Relaxed structures from a DFT study of the bcc W(110) / 11 atomic planes of N-terminated rock-salt TiN(111) / bcc W(110) junction

They can include metastable forms and reference structures, such as a clean host or a free molecule. Learned potentials proposed many of the starting structures, and made any amorphous part.

One of the parted halves (N54Ti45W49), relaxed in r2SCAN with the first 20 atoms held:
148
Lattice="5.2312 0 0 -2.4564 13.4973 0 0 0 47" pbc="T T F"
W 3.801 0.675 6.5
W 0.939 2.025 6.5
W 3.309 3.374 6.5
W 0.448 4.724 6.5
W 2.818 6.074 6.5
W -0.043 7.424 6.5
W 2.327 8.773 6.5
W -0.534 10.123 6.5
W 1.836 11.473 6.5
W -1.026 12.822 6.5
W 0 0 8.746
W 2.37 1.35 8.746
W -0.491 2.699 8.746
W 1.879 4.049 8.746
W -0.983 5.399 8.746
W 1.387 6.749 8.746
W -1.474 8.098 8.746
W 0.896 9.448 8.746
W -1.965 10.798 8.746
W 0.405 12.148 8.746
W 3.81 0.674 10.984
W 0.942 2.032 10.985
W 3.294 3.39 10.987
W 0.423 4.742 10.988
W 2.795 6.082 10.996
W -0.056 7.424 11.001
W 2.327 8.767 10.998
W -0.522 10.113 10.991
W 1.853 11.463 10.989
W -1.011 12.818 10.991
W 2.383 1.351 13.231
W 4.689 2.709 13.196
W 1.801 4.053 13.224
W 4.172 5.406 13.247
W -1.896 10.798 13.225
W 0.488 12.139 13.215
W -2.386 13.49 13.223
W 1.337 6.759 13.265
W 3.753 8.115 13.266
W 0.936 9.462 13.251
W 0.072 4.54 15.507
W 2.64 6.034 15.498
W -0.067 7.517 15.513
W 2.462 8.99 15.52
W -0.212 10.469 15.523
W 2.405 11.953 15.541
W -0.235 1.484 15.562
W 2.539 3.045 15.579
W -0.159 13.451 15.564
N 3.474 4.489 16.745
N 3.291 1.395 16.79
N 0.765 2.919 16.753
N 0.839 6.012 16.774
N 3.411 7.505 16.796
N 0.744 8.992 16.809
N -1.899 10.46 16.818
N 0.726 11.92 16.822
N -1.853 13.403 16.811
Ti 4.228 2.945 18.031
Ti 1.633 4.453 18.028
Ti 1.576 1.441 18.056
Ti -0.97 5.956 18.051
Ti 1.654 7.469 18.072
Ti -0.961 8.97 18.088
Ti 1.655 10.457 18.094
Ti -0.949 11.947 18.085
Ti 1.698 13.434 18.079
N -0.174 1.45 19.231
N 2.476 2.951 19.216
N -0.118 4.451 19.214
N 2.513 5.955 19.222
N -0.097 7.454 19.236
N -0.048 13.449 19.246
N 2.522 8.953 19.252
N -0.086 10.451 19.261
N 2.545 11.948 19.26
Ti 3.311 1.455 20.466
Ti 0.724 2.959 20.458
Ti 3.362 4.457 20.458
Ti 0.77 5.953 20.459
Ti 3.394 7.452 20.468
Ti 0.781 8.943 20.476
Ti -1.83 10.444 20.478
Ti 0.8 11.948 20.478
Ti -1.789 13.45 20.475
N 1.569 1.451 21.682
N 4.21 2.95 21.675
N 1.617 4.448 21.673
N -0.98 5.946 21.677
N 1.646 7.447 21.687
N -0.959 8.949 21.696
N 1.669 10.449 21.701
N -0.932 11.949 21.699
N 1.704 13.448 21.691
Ti -0.171 1.449 22.909
Ti 2.464 2.946 22.903
Ti -0.13 4.443 22.901
Ti 2.497 5.942 22.903
Ti -0.104 7.442 22.91
Ti 2.53 8.943 22.918
Ti -0.068 10.446 22.92
Ti 2.567 11.952 22.919
Ti -0.03 13.449 22.917
N 3.318 1.45 24.126
N 0.721 2.948 24.123
N 3.355 4.445 24.121
N 0.756 5.942 24.123
N 3.388 7.442 24.126
N 0.787 8.942 24.129
N -1.812 10.444 24.131
N 0.821 11.945 24.131
N -1.775 13.446 24.13
Ti 1.569 1.445 25.36
Ti 4.205 2.944 25.361
Ti 1.608 4.446 25.363
Ti -0.988 5.949 25.361
Ti 1.646 7.449 25.361
Ti -0.953 8.948 25.365
Ti 1.677 10.448 25.366
Ti -0.923 11.947 25.367
Ti 1.71 13.444 25.364
N -0.171 1.448 26.48
N 2.464 2.947 26.477
N -0.133 4.444 26.475
N 2.5 5.942 26.475
N -0.1 7.442 26.478
N 2.532 8.942 26.481
N -0.066 10.443 26.484
N 2.568 11.944 26.485
N -0.03 13.445 26.483
Ti 3.303 1.469 28.023
Ti 0.704 2.968 28.022
Ti 3.338 4.467 28.021
Ti 0.74 5.968 28.021
Ti 3.375 7.468 28.023
Ti 0.777 8.968 28.024
Ti -1.821 10.468 28.026
Ti 0.812 11.967 28.026
Ti -1.786 13.467 28.025
N 1.565 1.46 28.767
N 4.198 2.959 28.765
N 1.601 4.457 28.764
N -0.997 5.956 28.765
N 1.637 7.455 28.766
N -0.961 8.955 28.767
N 1.672 10.456 28.769
N -0.926 11.957 28.77
N 1.707 13.457 28.769

One of the parted halves (W50), relaxed in r2SCAN with the first 20 atoms held:
50
Lattice="5.2312 0 0 -2.4564 13.4973 0 0 0 47" pbc="T T F"
W 5.135 0.087 37.047
W 2.274 1.437 37.047
W 4.644 2.787 37.047
W 1.782 4.137 37.047
W 4.152 5.486 37.047
W 1.291 6.836 37.047
W 3.661 8.186 37.047
W 0.8 9.535 37.047
W 3.17 10.885 37.047
W 0.308 12.235 37.047
W 3.704 0.762 39.293
W 0.843 2.112 39.293
W 3.213 3.462 39.293
W 0.352 4.811 39.293
W 2.722 6.161 39.293
W -0.14 7.511 39.293
W 2.23 8.861 39.293
W -0.631 10.21 39.293
W 1.739 11.56 39.293
W -1.122 12.91 39.293
W 3.703 0.763 30.385
W 0.842 2.114 30.385
W 3.212 3.463 30.385
W 0.351 4.813 30.385
W 2.721 6.162 30.385
W -0.141 7.512 30.385
W 2.229 8.861 30.386
W -0.633 10.211 30.385
W 1.738 11.561 30.386
W -1.123 12.911 30.385
W 5.134 0.088 32.551
W 2.273 1.438 32.551
W 4.643 2.787 32.551
W 1.782 4.137 32.551
W 4.152 5.487 32.551
W 1.29 6.837 32.551
W 3.66 8.186 32.551
W 0.799 9.536 32.551
W 3.169 10.886 32.551
W 0.308 12.236 32.551
W 3.704 0.763 34.801
W 0.843 2.112 34.801
W 3.213 3.462 34.801
W 0.351 4.812 34.801
W 2.721 6.161 34.801
W -0.14 7.511 34.801
W 2.23 8.861 34.801
W -0.631 10.211 34.801
W 1.739 11.561 34.801
W -1.123 12.91 34.801
